Relaxed structures from a DFT study of these cases:
- the reaction O-H* + MoO2Br2 → O-MoO2Br* + HBr on amorphous SiO2 with 4.1 OH per nm²
- the reaction O-H* + MoO2Br2 → O-MoOBr2(OH)* on amorphous SiO2 with 4.1 OH per nm²
- MoO2Br2 adsorbed on amorphous SiO2 with 4.1 OH per nm²

They can include metastable forms and reference structures, such as a clean host or a free molecule. Learned potentials proposed many of the starting structures, and made any amorphous part.

A slab (Br2H12MoO62Si29), relaxed in r2SCAN+rVV10 with the first 34 atoms held:
106
Lattice="12.0481 0 0 -0.1842 12.0409 0 0 0 30" pbc="T T F"
H 6.495 8.504 6
H 1.397 2.37 6.221
H 5.891 4.253 6.189
H 11.44 11.547 6.236
O 0.269 11.59 6.618
O 0.771 2.226 6.933
O 8.161 3.645 7.092
H 10.634 4.226 7.212
Si 6.606 3.958 7.436
Si 6.571 8.685 7.449
Si 0.771 0.764 7.654
O 7.192 10.182 7.744
H 2.94 4.14 7.884
Si 9.444 3.98 8.027
O 5.941 2.668 8.148
O 7.549 7.546 8.092
O 5.076 8.57 8.086
O 2.237 0.405 8.21
O 6.488 5.182 8.481
O 9.145 0.083 8.704
O 11.695 0.874 8.784
O 9.067 5.368 8.81
O 3.884 10.753 8.875
O 9.703 2.679 8.951
Si 7.654 6.183 8.968
Si 7.948 10.878 9
Si 3.326 0.06 9.346
Si 10.2 1.178 9.301
Si 4.285 9.267 9.312
O 8.806 9.659 9.647
O 2.968 8.441 9.835
O 6.863 11.426 10.101
O 5.329 9.28 10.562
O 2.308 11.819 10.685
Si 3.021 4.303 9.328
O 3.028 5.899 9.458
O 4.47 1.165 9.66
Si 5.366 2.514 9.671
O 4.384 3.746 9.991
O 1.805 3.618 10.151
O 7.32 6.419 10.535
Si 2.852 7.022 10.574
O 6.519 2.618 10.823
O 10.347 1.085 10.9
Si 9.198 9.473 11.216
O 1.406 6.783 11.272
O 11.719 3.271 11.518
O 10.68 10.007 11.5
O 4.131 7.032 11.586
O 9.041 3.182 11.744
Si 1.281 3.319 11.654
O 9.004 7.957 11.711
Si 7.108 11.487 11.706
Si 10.445 2.361 11.901
Si 4.963 8.405 11.914
O 7.969 0.857 12.041
Si 7.619 2.43 12.007
Si 7.659 7.082 11.964
Si 2.011 0.293 12.137
O 8.174 10.354 12.103
O 1.952 1.93 12.198
O 0.333 11.805 12.374
O 6.409 7.996 12.49
O 1.641 4.576 12.653
Si 1.151 6.137 12.743
O 5.866 11.327 12.73
Si 11.424 10.592 12.81
O 3.975 9.264 12.854
O 7.935 6.042 13.165
O 11.689 6.182 13.342
O 0.239 9.336 13.35
O 2.771 11.634 13.259
O 10.711 1.843 13.394
O 7.182 2.763 13.529
O 1.953 7.18 13.714
O 10.372 11.245 13.878
Si 3.372 10.289 13.953
Br 4.355 3.95 14.312
Si 1.169 8.471 14.363
Si 5.956 11.288 14.382
Si 10.326 0.719 14.492
H 8.028 10.451 14.602
Si 8.238 6.446 14.726
O 9.684 7.204 14.747
Si 11.182 6.635 14.844
O 6.24 0.745 14.944
O 8.774 0.953 14.862
Si 7.411 1.859 14.89
O 2.285 9.51 14.878
O 7.123 10.267 14.878
O 4.569 10.701 14.939
H 7.006 8.296 15.151
O 1.931 1.798 15.261
O 7.086 7.355 15.37
O 0.139 7.79 15.418
O 8.382 5.088 15.612
H 0.111 1.093 15.695
O 11.217 0.925 15.818
O 11.114 5.356 15.843
Mo 2.786 3.117 15.879
H 9.293 4.929 15.917
H 7.563 3.706 16.08
H 11.938 4.912 16.095
O 7.27 2.777 16.187
O 1.655 4.323 16.24
Br 3.917 2.449 17.85

A slab (Br2H12MoO62Si29), relaxed in r2SCAN+rVV10 with the first 34 atoms held:
106
Lattice="12.0481 0 0 -0.1842 12.0409 0 0 0 30" pbc="T T F"
H 6.495 8.504 6
H 1.397 2.37 6.221
H 5.891 4.253 6.189
H 11.44 11.547 6.236
O 0.269 11.59 6.618
O 0.771 2.226 6.933
O 8.161 3.645 7.092
H 10.634 4.226 7.212
Si 6.606 3.958 7.436
Si 6.571 8.685 7.449
Si 0.771 0.764 7.654
O 7.192 10.182 7.744
H 2.94 4.14 7.884
Si 9.444 3.98 8.027
O 5.941 2.668 8.148
O 7.549 7.546 8.092
O 5.076 8.57 8.086
O 2.237 0.405 8.21
O 6.488 5.182 8.481
O 9.145 0.083 8.704
O 11.695 0.874 8.784
O 9.067 5.368 8.81
O 3.884 10.753 8.875
O 9.703 2.679 8.951
Si 7.654 6.183 8.968
Si 7.948 10.878 9
Si 3.326 0.06 9.346
Si 10.2 1.178 9.301
Si 4.285 9.267 9.312
O 8.806 9.659 9.647
O 2.968 8.441 9.835
O 6.863 11.426 10.101
O 5.329 9.28 10.562
O 2.308 11.819 10.685
Si 3.018 4.297 9.327
O 3.031 5.894 9.448
O 4.473 1.162 9.658
Si 5.365 2.512 9.668
O 4.382 3.742 9.992
O 1.8 3.609 10.148
O 7.322 6.416 10.537
Si 2.856 7.016 10.564
O 6.532 2.615 10.802
O 10.351 1.1 10.903
Si 9.196 9.472 11.216
O 1.408 6.772 11.258
O 11.724 3.291 11.549
O 10.679 9.996 11.506
O 4.134 7.027 11.576
Si 1.293 3.314 11.66
O 9 7.959 11.714
Si 7.105 11.491 11.705
O 9.039 3.182 11.776
Si 10.452 2.369 11.915
Si 4.961 8.4 11.91
Si 7.607 2.434 12.006
Si 7.657 7.079 11.966
Si 2.007 0.28 12.141
O 7.964 0.86 12.051
O 8.173 10.357 12.102
O 1.936 1.914 12.192
O 0.33 11.784 12.376
O 6.404 7.987 12.493
O 1.704 4.571 12.642
Si 1.18 6.122 12.732
O 5.86 11.324 12.724
Si 11.416 10.582 12.82
O 3.975 9.252 12.856
O 7.945 6.048 13.172
O 11.717 6.144 13.331
O 2.761 11.611 13.259
O 10.725 1.837 13.406
O 0.211 9.324 13.387
O 7.111 2.772 13.508
O 1.964 7.186 13.691
O 10.343 11.242 13.868
Si 3.371 10.276 13.958
Si 1.171 8.455 14.369
Si 5.953 11.279 14.375
Si 10.302 0.707 14.482
H 8.018 10.407 14.483
O 3.352 2.26 14.743
Si 8.264 6.454 14.727
Si 11.216 6.585 14.836
O 9.725 7.175 14.754
O 6.24 0.729 14.948
O 8.766 1.035 14.858
Si 7.364 1.882 14.871
Br 4.641 5.336 14.853
O 2.288 9.491 14.884
O 7.138 10.267 14.853
O 4.573 10.683 14.939
H 7.058 8.335 15.146
O 7.138 7.395 15.373
O 0.171 7.734 15.426
O 8.378 5.098 15.624
Mo 3.274 3.604 15.736
O 11.258 0.759 15.785
O 1.654 4.115 15.792
O 11.149 5.283 15.81
H 11.967 4.767 15.901
H 9.289 4.918 15.912
H 7.502 3.734 16.056
O 7.194 2.81 16.162
H 11.122 1.456 16.428
Br 3.964 2.972 17.924

A slab (Br2H12MoO62Si29), relaxed in r2SCAN+rVV10 with the first 34 atoms held:
106
Lattice="12.0481 0 0 -0.1842 12.0409 0 0 0 30" pbc="T T F"
H 6.495 8.504 6
H 1.397 2.37 6.221
H 5.891 4.253 6.189
H 11.44 11.547 6.236
O 0.269 11.59 6.618
O 0.771 2.226 6.933
O 8.161 3.645 7.092
H 10.634 4.226 7.212
Si 6.606 3.958 7.436
Si 6.571 8.685 7.449
Si 0.771 0.764 7.654
O 7.192 10.182 7.744
H 2.94 4.14 7.884
Si 9.444 3.98 8.027
O 5.941 2.668 8.148
O 7.549 7.546 8.092
O 5.076 8.57 8.086
O 2.237 0.405 8.21
O 6.488 5.182 8.481
O 9.145 0.083 8.704
O 11.695 0.874 8.784
O 9.067 5.368 8.81
O 3.884 10.753 8.875
O 9.703 2.679 8.951
Si 7.654 6.183 8.968
Si 7.948 10.878 9
Si 3.326 0.06 9.346
Si 10.2 1.178 9.301
Si 4.285 9.267 9.312
O 8.806 9.659 9.647
O 2.968 8.441 9.835
O 6.863 11.426 10.101
O 5.329 9.28 10.562
O 2.308 11.819 10.685
Si 3.007 4.289 9.332
O 2.994 5.886 9.454
O 4.472 1.165 9.66
Si 5.362 2.518 9.665
O 4.382 3.75 9.987
O 1.808 3.575 10.162
O 7.327 6.415 10.536
Si 2.85 7.017 10.567
O 6.535 2.633 10.793
O 10.349 1.098 10.904
Si 9.192 9.478 11.221
O 1.41 6.789 11.281
O 10.666 10.014 11.533
O 11.741 3.265 11.577
O 4.145 7.016 11.559
Si 1.312 3.3 11.685
O 9.003 7.963 11.714
Si 7.097 11.494 11.705
O 9.046 3.18 11.793
Si 10.456 2.361 11.921
Si 4.967 8.387 11.906
O 7.957 0.868 12.029
Si 7.603 2.441 11.997
Si 7.663 7.077 11.964
Si 2.02 0.271 12.147
O 8.17 10.366 12.112
O 1.964 1.907 12.238
O 0.339 11.776 12.353
O 6.415 7.991 12.486
O 1.709 4.572 12.642
Si 1.182 6.116 12.745
O 5.855 11.331 12.726
Si 11.442 10.579 12.832
O 3.984 9.22 12.869
O 7.946 6.042 13.165
O 2.807 11.582 13.218
O 11.714 6.131 13.337
O 10.712 1.816 13.42
O 0.227 9.31 13.376
O 7.09 2.77 13.498
O 1.963 7.165 13.719
O 10.409 11.241 13.935
Si 3.369 10.25 13.957
Si 1.167 8.439 14.38
H 7.972 10.378 14.426
Si 5.926 11.284 14.378
Si 10.226 0.698 14.46
Si 8.243 6.451 14.726
O 9.703 7.187 14.749
O 8.669 0.921 14.764
Si 7.321 1.864 14.847
Si 11.191 6.582 14.832
O 6.166 0.745 14.944
O 2.282 9.481 14.888
O 7.118 10.284 14.864
O 4.559 10.669 14.948
O 1.297 0.411 15.124
H 7.007 8.312 15.139
O 7.106 7.377 15.368
O 0.142 7.735 15.424
O 0.663 3.086 15.485
O 8.369 5.096 15.621
H 11.734 4.552 15.702
O 11.101 5.285 15.807
O 10.977 0.982 15.914
H 9.292 4.938 15.897
H 7.559 3.704 16.046
Mo 1.199 1.665 16.244
O 7.306 2.763 16.163
H 10.387 1.151 16.657
Br 3.492 2.116 16.73
Br 0.435 1.277 18.529

A slab (Br2H12MoO62Si29), relaxed in r2SCAN+rVV10 with the first 34 atoms held:
106
Lattice="12.0481 0 0 -0.1842 12.0409 0 0 0 30" pbc="T T F"
H 6.495 8.504 6
H 1.397 2.37 6.221
H 5.891 4.253 6.189
H 11.44 11.547 6.236
O 0.269 11.59 6.618
O 0.771 2.226 6.933
O 8.161 3.645 7.092
H 10.634 4.226 7.212
Si 6.606 3.958 7.436
Si 6.571 8.685 7.449
Si 0.771 0.764 7.654
O 7.192 10.182 7.744
H 2.94 4.14 7.884
Si 9.444 3.98 8.027
O 5.941 2.668 8.148
O 7.549 7.546 8.092
O 5.076 8.57 8.086
O 2.237 0.405 8.21
O 6.488 5.182 8.481
O 9.145 0.083 8.704
O 11.695 0.874 8.784
O 9.067 5.368 8.81
O 3.884 10.753 8.875
O 9.703 2.679 8.951
Si 7.654 6.183 8.968
Si 7.948 10.878 9
Si 3.326 0.06 9.346
Si 10.2 1.178 9.301
Si 4.285 9.267 9.312
O 8.806 9.659 9.647
O 2.968 8.441 9.835
O 6.863 11.426 10.101
O 5.329 9.28 10.562
O 2.308 11.819 10.685
Si 3.023 4.304 9.327
O 3.044 5.901 9.443
O 4.472 1.162 9.659
Si 5.366 2.512 9.669
O 4.382 3.742 9.99
O 1.802 3.634 10.158
O 7.322 6.423 10.535
Si 2.86 7.016 10.564
O 6.53 2.617 10.805
O 10.354 1.1 10.902
Si 9.197 9.476 11.216
O 1.413 6.758 11.259
O 11.726 3.293 11.544
O 10.677 10.013 11.506
O 4.133 7.03 11.582
Si 1.293 3.324 11.665
O 9.005 7.962 11.716
Si 7.107 11.49 11.704
O 9.038 3.185 11.761
Si 10.45 2.374 11.91
Si 4.963 8.403 11.911
O 7.963 0.86 12.046
Si 7.609 2.435 12.006
Si 7.659 7.084 11.965
Si 2.01 0.291 12.138
O 8.174 10.358 12.103
O 1.946 1.923 12.186
O 0.337 11.794 12.388
O 6.407 7.994 12.494
O 1.691 4.57 12.669
Si 1.18 6.127 12.738
O 5.862 11.312 12.722
O 3.967 9.264 12.845
Si 11.404 10.602 12.825
O 7.948 6.045 13.163
O 11.719 6.148 13.349
O 2.771 11.642 13.27
O 10.719 1.851 13.402
O 0.194 9.336 13.388
O 7.135 2.77 13.515
O 1.959 7.206 13.685
Si 3.372 10.286 13.948
O 10.342 11.263 13.877
O 4.085 2.674 14.261
Si 1.163 8.473 14.361
Si 5.962 11.265 14.371
Si 10.301 0.737 14.499
H 8.028 10.411 14.539
Si 8.254 6.429 14.725
Si 11.211 6.603 14.845
O 9.713 7.164 14.761
O 6.242 0.715 14.938
O 8.752 0.999 14.854
Si 7.367 1.87 14.873
O 2.279 9.514 14.874
O 7.133 10.245 14.859
O 4.574 10.68 14.936
H 7.028 8.285 15.149
O 1.61 2.085 15.195
O 7.119 7.35 15.383
O 0.171 7.751 15.429
Mo 3.108 2.751 15.615
O 8.379 5.062 15.602
H 0.031 1.229 15.727
O 11.172 0.917 15.84
O 11.143 5.318 15.847
H 9.28 4.89 15.921
H 7.495 3.707 16.072
H 11.952 4.867 16.103
O 7.172 2.788 16.167
Br 2.773 5.038 16.264
Br 4.023 1.47 17.387

A slab (Br2H12MoO62Si29), relaxed in r2SCAN+rVV10 with the first 34 atoms held:
106
Lattice="12.0481 0 0 -0.1842 12.0409 0 0 0 30" pbc="T T F"
H 6.495 8.504 6
H 1.397 2.37 6.221
H 5.891 4.253 6.189
H 11.44 11.547 6.236
O 0.269 11.59 6.618
O 0.771 2.226 6.933
O 8.161 3.645 7.092
H 10.634 4.226 7.212
Si 6.606 3.958 7.436
Si 6.571 8.685 7.449
Si 0.771 0.764 7.654
O 7.192 10.182 7.744
H 2.94 4.14 7.884
Si 9.444 3.98 8.027
O 5.941 2.668 8.148
O 7.549 7.546 8.092
O 5.076 8.57 8.086
O 2.237 0.405 8.21
O 6.488 5.182 8.481
O 9.145 0.083 8.704
O 11.695 0.874 8.784
O 9.067 5.368 8.81
O 3.884 10.753 8.875
O 9.703 2.679 8.951
Si 7.654 6.183 8.968
Si 7.948 10.878 9
Si 3.326 0.06 9.346
Si 10.2 1.178 9.301
Si 4.285 9.267 9.312
O 8.806 9.659 9.647
O 2.968 8.441 9.835
O 6.863 11.426 10.101
O 5.329 9.28 10.562
O 2.308 11.819 10.685
Si 3.019 4.297 9.331
O 3.016 5.893 9.459
O 4.47 1.165 9.66
Si 5.367 2.513 9.669
O 4.389 3.748 9.991
O 1.813 3.598 10.16
O 7.32 6.418 10.536
Si 2.849 7.02 10.573
O 6.536 2.612 10.802
O 10.348 1.091 10.902
Si 9.199 9.471 11.214
O 1.409 6.781 11.283
O 11.732 3.27 11.543
O 10.683 10 11.499
O 4.136 7.029 11.575
Si 1.298 3.314 11.671
O 9.003 7.956 11.712
Si 7.108 11.486 11.704
O 9.046 3.176 11.769
Si 10.455 2.359 11.915
Si 4.962 8.402 11.911
Si 7.615 2.43 12.004
Si 7.657 7.081 11.964
Si 2.011 0.286 12.14
O 7.965 0.855 12.054
O 8.178 10.355 12.102
O 1.96 1.922 12.221
O 0.33 11.801 12.368
O 6.408 7.994 12.491
O 1.681 4.574 12.654
O 5.862 11.311 12.719
Si 1.17 6.128 12.757
Si 11.423 10.59 12.808
O 3.972 9.254 12.854
O 7.932 6.043 13.166
O 2.766 11.62 13.262
O 10.726 1.831 13.407
O 11.706 6.162 13.354
O 0.238 9.34 13.359
O 7.131 2.771 13.509
O 1.959 7.191 13.715
O 10.354 11.241 13.864
Si 3.373 10.277 13.956
Br 4.743 5.034 14.373
Si 1.168 8.472 14.37
Si 5.962 11.271 14.369
Si 10.309 0.703 14.487
H 8.021 10.383 14.486
Si 8.241 6.452 14.726
O 9.69 7.201 14.736
Si 11.187 6.629 14.846
O 6.253 0.724 14.929
O 8.775 1.029 14.868
Si 7.375 1.881 14.872
O 2.288 9.506 14.888
O 7.139 10.255 14.854
O 4.576 10.69 14.936
H 7.026 8.316 15.159
O 7.102 7.374 15.374
O 0.138 7.789 15.421
O 8.378 5.092 15.612
O 11.27 0.756 15.785
Br 3.183 1.747 15.933
O 1.752 4.748 15.87
H 9.284 4.945 15.937
O 11.113 5.359 15.86
Mo 3.32 4.118 16.041
H 7.5 3.727 16.067
H -0.073 4.973 16.082
O 7.192 2.802 16.164
H 11.089 1.403 16.468
O 3.871 4.571 17.552

A slab (Br2H12MoO62Si29), relaxed in r2SCAN+rVV10 with the first 34 atoms held:
106
Lattice="12.0481 0 0 -0.1842 12.0409 0 0 0 30" pbc="T T F"
H 6.495 8.504 6
H 1.397 2.37 6.221
H 5.891 4.253 6.189
H 11.44 11.547 6.236
O 0.269 11.59 6.618
O 0.771 2.226 6.933
O 8.161 3.645 7.092
H 10.634 4.226 7.212
Si 6.606 3.958 7.436
Si 6.571 8.685 7.449
Si 0.771 0.764 7.654
O 7.192 10.182 7.744
H 2.94 4.14 7.884
Si 9.444 3.98 8.027
O 5.941 2.668 8.148
O 7.549 7.546 8.092
O 5.076 8.57 8.086
O 2.237 0.405 8.21
O 6.488 5.182 8.481
O 9.145 0.083 8.704
O 11.695 0.874 8.784
O 9.067 5.368 8.81
O 3.884 10.753 8.875
O 9.703 2.679 8.951
Si 7.654 6.183 8.968
Si 7.948 10.878 9
Si 3.326 0.06 9.346
Si 10.2 1.178 9.301
Si 4.285 9.267 9.312
O 8.806 9.659 9.647
O 2.968 8.441 9.835
O 6.863 11.426 10.101
O 5.329 9.28 10.562
O 2.308 11.819 10.685
Si 3.011 4.296 9.331
O 3.008 5.892 9.461
O 4.472 1.165 9.661
Si 5.363 2.517 9.668
O 4.382 3.748 9.987
O 1.805 3.595 10.16
O 7.318 6.421 10.534
Si 2.851 7.021 10.575
O 6.53 2.633 10.806
O 10.343 1.085 10.902
Si 9.202 9.472 11.213
O 1.41 6.788 11.286
O 10.694 9.983 11.489
O 11.732 3.261 11.558
O 4.136 7.029 11.577
Si 1.3 3.308 11.675
O 8.997 7.959 11.716
Si 7.107 11.485 11.706
O 9.052 3.175 11.769
Si 10.456 2.347 11.922
Si 4.959 8.404 11.913
Si 7.614 2.443 11.998
Si 7.65 7.085 11.963
Si 2.014 0.281 12.143
O 7.941 0.866 12.052
O 8.194 10.37 12.1
O 1.957 1.915 12.22
O 0.337 11.783 12.365
O 6.406 8.002 12.492
O 1.685 4.571 12.652
O 5.867 11.295 12.725
Si 1.176 6.122 12.752
Si 11.437 10.566 12.8
O 3.962 9.256 12.851
O 7.926 6.042 13.162
O 0.247 9.309 13.346
O 2.768 11.623 13.268
O 10.716 1.807 13.411
O 11.71 6.151 13.352
O 7.152 2.789 13.517
O 1.965 7.166 13.729
O 10.375 11.208 13.864
Si 3.37 10.278 13.96
Si 1.179 8.458 14.369
Si 5.952 11.271 14.379
Si 10.315 0.666 14.486
H 8.033 10.448 14.587
Si 8.232 6.449 14.717
O 9.694 7.171 14.742
O 8.755 0.944 14.82
Si 7.393 1.833 14.826
Si 11.196 6.621 14.841
O 6.213 0.749 14.899
O 2.287 9.499 14.887
O 7.132 10.272 14.882
O 4.574 10.677 14.941
H 7.028 8.318 15.169
O 7.105 7.374 15.374
O 0.147 7.774 15.424
O 8.353 5.078 15.601
O 11.231 0.746 15.806
O 11.121 5.348 15.856
H 7.583 3.74 15.958
H 9.235 4.936 15.987
O 7.332 2.792 16.137
H 11.909 5.005 16.28
H 10.952 1.333 16.518
O 7.324 0.535 17.672
Br 9.804 2.98 18.048
Mo 7.549 2.021 18.42
Br 5.536 3.351 18.604
O 7.774 1.636 20.033

A slab (H12O60Si29), relaxed in r2SCAN+rVV10 with the first 34 atoms held:
101
Lattice="12.0481 0 0 -0.1842 12.0409 0 0 0 30" pbc="T T F"
H 6.495 8.504 6
H 1.397 2.37 6.221
H 5.891 4.253 6.189
H 11.44 11.547 6.236
O 0.269 11.59 6.618
O 0.771 2.226 6.933
O 8.161 3.645 7.092
H 10.634 4.226 7.212
Si 6.606 3.958 7.436
Si 6.571 8.685 7.449
Si 0.771 0.764 7.654
O 7.192 10.182 7.744
H 2.94 4.14 7.884
Si 9.444 3.98 8.027
O 5.941 2.668 8.148
O 7.549 7.546 8.092
O 5.076 8.57 8.086
O 2.237 0.405 8.21
O 6.488 5.182 8.481
O 9.145 0.083 8.704
O 11.695 0.874 8.784
O 9.067 5.368 8.81
O 3.884 10.753 8.875
O 9.703 2.679 8.951
Si 7.654 6.183 8.968
Si 7.948 10.878 9
Si 3.326 0.06 9.346
Si 10.2 1.178 9.301
Si 4.285 9.267 9.312
O 8.806 9.659 9.647
O 2.968 8.441 9.835
O 6.863 11.426 10.101
O 5.329 9.28 10.562
O 2.308 11.819 10.685
Si 3.013 4.297 9.33
O 3.005 5.892 9.466
O 4.47 1.166 9.661
Si 5.363 2.518 9.667
O 4.385 3.752 9.985
O 1.811 3.585 10.154
O 7.329 6.398 10.545
Si 2.843 7.022 10.578
O 6.53 2.635 10.803
O 10.361 1.095 10.9
Si 9.194 9.472 11.217
O 1.403 6.788 11.288
O 11.737 3.281 11.55
O 10.687 9.974 11.498
O 4.126 7.036 11.584
O 9.057 3.196 11.745
Si 1.304 3.311 11.671
O 8.995 7.957 11.713
Si 7.115 11.502 11.705
Si 10.46 2.368 11.905
Si 4.956 8.406 11.912
O 7.984 0.874 12.005
Si 7.629 2.445 11.981
Si 7.651 7.084 11.966
Si 2.007 0.28 12.14
O 8.177 10.365 12.102
O 1.946 1.912 12.221
O 0.332 11.775 12.356
O 6.404 8.001 12.479
O 1.7 4.571 12.644
O 5.875 11.378 12.74
Si 1.179 6.117 12.757
Si 11.449 10.548 12.802
O 3.988 9.274 12.862
O 7.92 6.092 13.222
O 0.267 9.299 13.347
O 2.755 11.622 13.27
O 10.708 1.828 13.399
O 11.717 6.145 13.358
O 7.179 2.772 13.502
O 1.982 7.16 13.724
O 10.397 11.191 13.876
Si 3.371 10.286 13.965
Si 1.188 8.439 14.376
Si 5.938 11.355 14.392
Si 10.332 0.661 14.451
Si 8.201 6.649 14.733
O 9.714 7.232 14.738
H 8.036 10.65 14.709
O 8.757 0.863 14.762
Si 7.456 1.858 14.841
Si 11.192 6.595 14.852
O 2.3 9.488 14.892
O 7.134 10.366 14.898
O 4.568 10.73 14.94
O 6.233 0.808 14.972
H 7.113 8.641 15.106
O 7.141 7.688 15.32
O 0.158 7.748 15.423
O 11.264 0.766 15.765
O 11.177 5.304 15.83
O 8.133 5.392 15.805
H 7.737 3.749 15.923
O 7.56 2.811 16.12
H 11.378 1.62 16.186
H 10.314 5.061 16.18
H 7.646 5.663 16.592

A slab (BrH11MoO62Si29), relaxed in r2SCAN+rVV10 with the first 34 atoms held:
104
Lattice="12.0481 0 0 -0.1842 12.0409 0 0 0 30" pbc="T T F"
H 6.495 8.504 6
H 1.397 2.37 6.221
H 5.891 4.253 6.189
H 11.44 11.547 6.235
O 0.269 11.591 6.618
O 0.771 2.226 6.933
O 8.161 3.645 7.092
H 10.633 4.226 7.212
Si 6.606 3.958 7.436
Si 6.571 8.685 7.449
Si 0.771 0.764 7.654
O 7.192 10.182 7.744
H 2.94 4.14 7.884
Si 9.444 3.98 8.027
O 5.941 2.668 8.148
O 7.549 7.546 8.092
O 5.076 8.57 8.086
O 2.237 0.405 8.21
O 6.488 5.182 8.481
O 9.145 0.083 8.704
O 11.695 0.874 8.784
O 9.067 5.368 8.81
O 3.884 10.753 8.875
O 9.703 2.679 8.951
Si 7.654 6.183 8.968
Si 7.948 10.878 9.001
Si 3.326 0.06 9.346
Si 10.2 1.178 9.301
Si 4.285 9.267 9.312
O 8.806 9.659 9.647
O 2.968 8.441 9.835
O 6.863 11.426 10.101
O 5.329 9.28 10.562
O 2.308 11.819 10.685
Si 3.016 4.294 9.331
O 3.006 5.89 9.458
O 4.471 1.165 9.66
Si 5.366 2.515 9.67
O 4.389 3.75 9.987
O 1.813 3.584 10.158
O 7.319 6.417 10.536
Si 2.85 7.019 10.572
O 6.53 2.617 10.813
O 10.342 1.086 10.903
Si 9.202 9.47 11.213
O 1.408 6.781 11.282
O 10.691 9.984 11.503
O 11.735 3.262 11.551
O 4.137 7.026 11.571
Si 1.304 3.303 11.673
O 8.998 7.959 11.713
Si 7.107 11.486 11.702
O 9.047 3.174 11.766
Si 10.455 2.354 11.915
Si 4.956 8.4 11.91
Si 7.612 2.44 12.011
Si 7.648 7.088 11.963
Si 2.015 0.274 12.147
O 7.945 0.86 12.075
O 8.191 10.369 12.1
O 1.951 1.907 12.224
O 0.34 11.772 12.382
O 6.407 8.011 12.483
O 1.695 4.565 12.647
O 5.854 11.291 12.704
Si 1.184 6.115 12.75
O 3.957 9.25 12.847
Si 11.425 10.567 12.819
O 7.924 6.065 13.176
O 2.773 11.616 13.271
O 10.715 1.82 13.408
O 11.722 6.123 13.362
O 0.212 9.308 13.393
O 7.16 2.788 13.53
O 1.965 7.174 13.716
O 10.348 11.228 13.865
Si 3.372 10.268 13.961
Si 1.173 8.446 14.382
H 8.041 10.446 14.449
Si 5.955 11.271 14.351
Si 10.32 0.689 14.49
Si 8.212 6.518 14.721
O 9.712 7.159 14.748
O 7.171 10.304 14.842
O 6.237 0.737 14.883
O 8.789 1.015 14.9
Si 7.395 1.855 14.856
Si 11.202 6.588 14.85
O 2.286 9.493 14.89
O 4.588 10.666 14.932
H 7.112 8.478 15.123
O 7.15 7.533 15.341
O 5.517 5.065 15.401
O 0.163 7.731 15.44
O 8.234 5.169 15.652
O 11.289 0.745 15.78
O 11.105 5.309 15.863
H 9.1 4.957 16.03
O 7.265 2.76 16.179
H 11.911 4.936 16.226
H 11.066 1.325 16.51
Mo 6.178 4.227 16.701
O 4.859 3.465 17.409
Br 6.923 5.65 18.524
